Relaxed structures from a DFT study of N on O's site next to Sc on Hf's site in HfO2 (P21/c); at a 3-fold site of O

They can include metastable forms, forms that only their symmetry keeps from distorting, and reference structures, such as a clean host or a free molecule. Many lattices were held, and may come from another functional. Learned potentials proposed many of the starting structures, and made any amorphous part.

A supercell with the defect (31 Hf, 1 N, 63 O and 1 Sc atoms, charge +1, net moment 1 μB), relaxed in HSE06:
96
Lattice="1.7293 0 -10.4475 9.3624 0 5.2101 -5.1136 -10.3633 0.0068" pbc="T T T"
Hf 0.383 -2.396 -9.387
Hf -2.561 -10.22 -8.903
O -0.837 -6.193 -8.607
O 4.282 -0.953 -8.583
O 1.092 -9.015 -7.961
O 1.045 -3.847 -7.959
O 1.532 -6.5 -7.731
O 1.535 -1.32 -7.742
O -1.666 -9.339 -7.215
O 3.376 -4.25 -7.055
Hf 5.078 -0.201 -6.776
Hf -0.037 -5.428 -6.749
Hf 5.06 -5.367 -6.749
Hf 2.195 -7.984 -6.311
Hf 2.18 -2.81 -6.31
Hf 7.298 -2.795 -6.322
O -1.235 -6.879 -5.969
O 3.892 -6.877 -6.018
O 3.819 -1.589 -5.943
O 0.632 -3.933 -5.353
O 0.617 -9.101 -5.346
O 5.766 -9.1 -5.282
O 5.712 -3.877 -5.34
O 1.092 -6.447 -5.111
O 6.173 -6.399 -5.1
O 1.07 -1.264 -5.135
O 6.187 -1.25 -5.117
O 8.062 -3.508 -4.464
O -2.186 -8.698 -4.398
O 2.928 -8.655 -4.438
O 2.924 -3.441 -4.426
Hf -0.476 -7.565 -4.123
Hf 4.639 -7.562 -4.143
Hf -0.483 -2.402 -4.135
Hf 4.618 -2.331 -4.121
Hf -3.427 -10.212 -3.797
Hf 1.744 -10.144 -3.721
Hf 1.755 -4.97 -3.702
Hf 6.857 -4.965 -3.713
O -1.666 -6.083 -3.382
O 3.459 -6.064 -3.409
O 8.572 -0.89 -3.435
O 3.422 -0.79 -3.268
O 0.173 -9.048 -2.707
O 5.296 -9.05 -2.727
O 5.305 -3.855 -2.74
O 0.201 -3.842 -2.735
O 0.663 -6.52 -2.494
O 5.77 -6.531 -2.501
O 5.804 -1.366 -2.513
O 0.715 -1.314 -2.494
O 7.632 -4.321 -1.853
O 2.495 -9.489 -1.839
O 2.51 -4.309 -1.83
Hf 9.291 -0.222 -1.565
Hf -0.92 -5.408 -1.526
Hf 4.221 -5.398 -1.537
Hf 4.343 -0.266 -1.432
Hf 1.364 -7.98 -1.092
Hf 6.436 -7.978 -1.099
Hf 1.348 -2.821 -1.097
Hf 6.455 -2.85 -1.103
N -2.585 -9.448 -0.919
O 3.055 -6.887 -0.786
O 3.08 -1.739 -0.786
O 8.145 -1.729 -0.812
O -2.075 -6.876 -0.75
O 4.879 -9.123 -0.156
O -0.127 -9.108 -0.091
O -0.229 -3.932 -0.125
O 4.885 -3.938 -0.117
O 5.365 -6.451 0.105
O 0.258 -6.444 0.129
O 0.237 -1.281 0.101
O 5.391 -1.271 0.13
O -2.746 -9.051 0.396
O 2.138 -8.66 0.795
O 2.088 -3.482 0.775
O 7.201 -3.493 0.772
Hf -1.241 -7.52 1.06
Hf 3.805 -7.534 1.094
Hf 3.784 -2.379 1.095
Hf 0.95 -10.132 1.55
Hf 5.995 -4.969 1.522
Hf 0.9 -4.941 1.521
O 2.578 -6.061 1.823
O 7.763 -0.877 1.823
O 4.578 -9.039 2.48
O 4.442 -3.821 2.499
O 4.864 -6.443 2.688
O 4.913 -1.302 2.729
O 1.695 -9.455 3.406
O 6.755 -4.282 3.383
Hf 8.515 -0.197 3.706
Sc 5.446 -7.807 4.108
O 7.287 -1.691 4.413

A supercell with the defect (31 Hf, 1 N, 63 O and 1 Sc atoms, charge +1, net moment 1 μB), relaxed in PBEsol:
96
Lattice="1.7293 0 -10.4475 9.3624 0 5.2101 -5.1136 -10.3633 0.0068" pbc="T T T"
Hf 0.39 -2.39 -9.384
Hf -2.566 -10.212 -8.905
O -0.831 -6.18 -8.624
O 4.288 -0.939 -8.598
O 1.081 -9.013 -7.951
O 1.035 -3.846 -7.948
O 1.545 -6.504 -7.739
O 1.543 -1.325 -7.749
O -1.667 -9.345 -7.208
O 3.37 -4.267 -7.038
Hf -0.031 -5.432 -6.75
Hf 5.085 -0.206 -6.776
Hf 5.071 -5.374 -6.748
Hf 2.188 -7.989 -6.31
Hf 2.174 -2.815 -6.31
Hf 7.293 -2.799 -6.319
O -1.227 -6.893 -5.985
O 3.902 -6.895 -6.035
O 3.824 -1.6 -5.956
O 0.607 -9.103 -5.336
O 5.758 -9.102 -5.278
O 0.621 -3.935 -5.342
O 5.702 -3.881 -5.328
O 1.102 -6.444 -5.119
O 6.185 -6.4 -5.109
O 1.079 -1.258 -5.144
O 6.197 -1.248 -5.127
O -2.193 -8.686 -4.388
O 2.919 -8.637 -4.418
O 8.054 -3.49 -4.445
O 2.914 -3.425 -4.409
Hf -0.469 -7.561 -4.123
Hf 4.646 -7.556 -4.142
Hf -0.475 -2.397 -4.133
Hf 4.622 -2.324 -4.119
Hf -3.432 -10.206 -3.79
Hf 1.738 -10.141 -3.719
Hf 1.749 -4.966 -3.701
Hf 6.848 -4.96 -3.713
O 8.581 -0.872 -3.452
O -1.657 -6.066 -3.4
O 3.469 -6.044 -3.426
O 3.427 -0.781 -3.279
O 0.164 -9.044 -2.698
O 5.289 -9.045 -2.719
O 5.293 -3.85 -2.731
O 0.188 -3.842 -2.722
O 0.673 -6.522 -2.503
O 5.78 -6.532 -2.511
O 5.816 -1.366 -2.523
O 0.723 -1.322 -2.503
O 2.484 -9.508 -1.819
O 2.502 -4.324 -1.812
O 7.622 -4.336 -1.835
Hf 9.297 -0.226 -1.563
Hf -0.914 -5.415 -1.525
Hf 4.228 -5.4 -1.535
Hf 4.344 -0.259 -1.432
Hf 1.357 -7.983 -1.093
Hf 6.43 -7.983 -1.1
Hf 1.338 -2.825 -1.096
Hf 6.447 -2.849 -1.103
N -2.591 -9.467 -0.918
O -2.071 -6.906 -0.772
O 3.066 -6.905 -0.805
O 3.082 -1.744 -0.799
O 8.156 -1.747 -0.828
O -0.137 -9.109 -0.08
O 4.866 -9.121 -0.148
O -0.239 -3.936 -0.115
O 4.872 -3.936 -0.108
O 0.264 -6.441 0.118
O 5.375 -6.444 0.095
O 0.248 -1.281 0.093
O 5.402 -1.268 0.123
O -2.744 -9.053 0.399
O 2.125 -8.639 0.813
O 2.08 -3.465 0.791
O 7.189 -3.472 0.792
Hf -1.236 -7.522 1.06
Hf 3.812 -7.531 1.093
Hf 3.793 -2.374 1.096
Hf 5.99 -4.964 1.523
Hf 0.894 -4.938 1.523
Hf 0.944 -10.129 1.551
O 2.589 -6.045 1.806
O 7.774 -0.856 1.805
O 4.562 -9.038 2.486
O 4.433 -3.82 2.509
O 4.877 -6.451 2.68
O 4.923 -1.306 2.72
O 1.684 -9.474 3.425
O 6.746 -4.303 3.404
Hf 8.523 -0.2 3.706
Sc 5.442 -7.825 4.103
O 7.297 -1.708 4.395

A supercell with the defect (31 Hf, 1 N, 63 O and 1 Sc atoms, charge +1, net moment 1 μB), relaxed in RPBE:
96
Lattice="1.7293 0 -10.4475 9.3624 0 5.2101 -5.1136 -10.3633 0.0068" pbc="T T T"
Hf 0.392 -2.394 -9.383
Hf -2.565 -10.212 -8.903
O -0.829 -6.179 -8.649
O 4.298 -0.93 -8.612
O 1.065 -9.012 -7.951
O 1.015 -3.848 -7.941
O 1.557 -6.507 -7.748
O 1.554 -1.332 -7.75
O -1.672 -9.347 -7.197
O 3.349 -4.293 -7.006
Hf -0.03 -5.43 -6.752
Hf 5.087 -0.203 -6.778
Hf 5.075 -5.371 -6.749
Hf 2.186 -7.984 -6.312
Hf 2.169 -2.812 -6.306
Hf 7.292 -2.795 -6.316
O 3.925 -6.927 -6.07
O -1.213 -6.912 -6.003
O 3.83 -1.609 -5.971
O 0.592 -9.106 -5.331
O 5.745 -9.1 -5.272
O 0.604 -3.939 -5.333
O 5.683 -3.884 -5.321
O 1.118 -6.441 -5.129
O 6.204 -6.402 -5.116
O 1.092 -1.253 -5.146
O 6.212 -1.248 -5.134
O -2.21 -8.662 -4.355
O 2.894 -8.601 -4.383
O 8.035 -3.467 -4.413
O 2.889 -3.395 -4.374
Hf -0.467 -7.564 -4.122
Hf 4.646 -7.559 -4.144
Hf -0.471 -2.399 -4.13
Hf 4.62 -2.328 -4.118
Hf -3.43 -10.204 -3.78
Hf 1.738 -10.144 -3.72
Hf 1.747 -4.971 -3.7
Hf 6.843 -4.965 -3.711
O 3.495 -6.006 -3.464
O 8.604 -0.839 -3.484
O -1.633 -6.033 -3.43
O 3.441 -0.765 -3.296
O 0.149 -9.041 -2.693
O 5.275 -9.043 -2.711
O 0.173 -3.837 -2.712
O 5.277 -3.846 -2.723
O 0.69 -6.525 -2.511
O 5.792 -6.536 -2.517
O 5.832 -1.368 -2.53
O 0.74 -1.322 -2.501
O 2.457 -9.545 -1.783
O 2.477 -4.359 -1.777
O 7.599 -4.365 -1.805
Hf 9.298 -0.223 -1.561
Hf -0.912 -5.41 -1.527
Hf 4.229 -5.395 -1.535
Hf 4.348 -0.254 -1.439
Hf 1.358 -7.978 -1.094
Hf 6.427 -7.978 -1.096
Hf 1.338 -2.821 -1.092
Hf 6.447 -2.844 -1.1
N -2.61 -9.494 -0.927
O 8.181 -1.782 -0.861
O -2.052 -6.939 -0.813
O 3.094 -6.942 -0.842
O 3.103 -1.77 -0.828
O -0.144 -9.112 -0.079
O 4.852 -9.121 -0.138
O -0.255 -3.939 -0.106
O 4.858 -3.938 -0.101
O 0.275 -6.438 0.109
O 5.39 -6.438 0.09
O 0.259 -1.277 0.091
O 5.419 -1.266 0.116
O -2.753 -9.058 0.402
O 2.06 -3.438 0.82
O 7.164 -3.434 0.829
O 2.101 -8.601 0.851
Hf -1.237 -7.531 1.051
Hf 3.816 -7.535 1.093
Hf 3.796 -2.378 1.095
Hf 5.99 -4.966 1.524
Hf 0.893 -4.942 1.524
Hf 0.945 -10.134 1.551
O 2.613 -6.013 1.772
O 7.804 -0.818 1.771
O 4.548 -9.034 2.499
O 4.418 -3.816 2.519
O 4.893 -6.456 2.675
O 4.939 -1.308 2.712
O 6.722 -4.336 3.44
O 1.659 -9.508 3.461
Hf 8.523 -0.193 3.709
Sc 5.448 -7.825 4.096
O 7.318 -1.739 4.362

A supercell with the defect (31 Hf, 1 N, 63 O and 1 Sc atoms, charge +1, net moment 1 μB), relaxed in r2SCAN:
96
Lattice="1.7293 0 -10.4475 9.3624 0 5.2101 -5.1136 -10.3633 0.0068" pbc="T T T"
Hf 0.388 -2.395 -9.384
Hf -2.561 -10.215 -8.905
O -0.833 -6.186 -8.623
O 4.29 -0.944 -8.596
O 1.08 -9.015 -7.956
O 1.033 -3.849 -7.951
O 1.543 -6.503 -7.738
O 1.543 -1.325 -7.745
O -1.67 -9.344 -7.206
O 3.367 -4.265 -7.038
Hf 5.083 -0.201 -6.776
Hf -0.032 -5.428 -6.75
Hf 5.066 -5.367 -6.749
Hf 2.19 -7.983 -6.312
Hf 2.175 -2.809 -6.309
Hf 7.295 -2.795 -6.319
O -1.226 -6.892 -5.983
O 3.903 -6.894 -6.037
O 3.824 -1.596 -5.953
O 0.606 -9.102 -5.339
O 5.754 -9.101 -5.279
O 0.621 -3.934 -5.344
O 5.7 -3.879 -5.331
O 1.103 -6.445 -5.119
O 6.184 -6.398 -5.106
O 1.079 -1.26 -5.139
O 6.199 -1.249 -5.125
O -2.194 -8.686 -4.384
O 2.916 -8.637 -4.418
O 8.053 -3.493 -4.445
O 2.913 -3.425 -4.408
Hf -0.471 -7.565 -4.123
Hf 4.643 -7.561 -4.143
Hf -0.477 -2.401 -4.133
Hf 4.621 -2.33 -4.12
Hf -3.428 -10.209 -3.79
Hf 1.741 -10.145 -3.72
Hf 1.751 -4.971 -3.702
Hf 6.851 -4.965 -3.712
O 8.582 -0.874 -3.451
O -1.653 -6.066 -3.401
O 3.471 -6.044 -3.428
O 3.428 -0.783 -3.277
O 0.162 -9.046 -2.7
O 5.288 -9.047 -2.721
O 5.293 -3.851 -2.732
O 0.189 -3.842 -2.725
O 0.675 -6.521 -2.502
O 5.78 -6.531 -2.508
O 5.816 -1.365 -2.52
O 0.725 -1.318 -2.498
O 2.483 -9.507 -1.82
O 2.5 -4.325 -1.811
O 7.621 -4.336 -1.835
Hf 9.296 -0.221 -1.563
Hf -0.914 -5.408 -1.527
Hf 4.226 -5.396 -1.535
Hf 4.348 -0.262 -1.434
Hf 1.36 -7.979 -1.092
Hf 6.431 -7.977 -1.099
Hf 1.343 -2.82 -1.095
Hf 6.451 -2.847 -1.102
N -2.596 -9.468 -0.921
O -2.067 -6.901 -0.776
O 3.068 -6.905 -0.806
O 3.088 -1.749 -0.8
O 8.157 -1.745 -0.828
O -0.135 -9.11 -0.085
O 4.867 -9.12 -0.149
O -0.24 -3.934 -0.117
O 4.873 -3.937 -0.11
O 0.265 -6.443 0.12
O 5.376 -6.446 0.098
O 0.249 -1.28 0.096
O 5.403 -1.27 0.124
O -2.752 -9.048 0.408
O 2.125 -8.641 0.814
O 2.078 -3.467 0.792
O 7.188 -3.473 0.792
Hf -1.241 -7.528 1.056
Hf 3.81 -7.535 1.093
Hf 3.791 -2.38 1.096
Hf 5.993 -4.969 1.523
Hf 0.895 -4.943 1.521
Hf 0.946 -10.134 1.55
O 2.589 -6.046 1.805
O 7.775 -0.859 1.806
O 4.563 -9.039 2.486
O 4.432 -3.82 2.508
O 4.875 -6.447 2.682
O 4.925 -1.304 2.721
O 1.682 -9.473 3.425
O 6.745 -4.3 3.403
Hf 8.519 -0.196 3.707
Sc 5.444 -7.813 4.105
O 7.298 -1.707 4.396
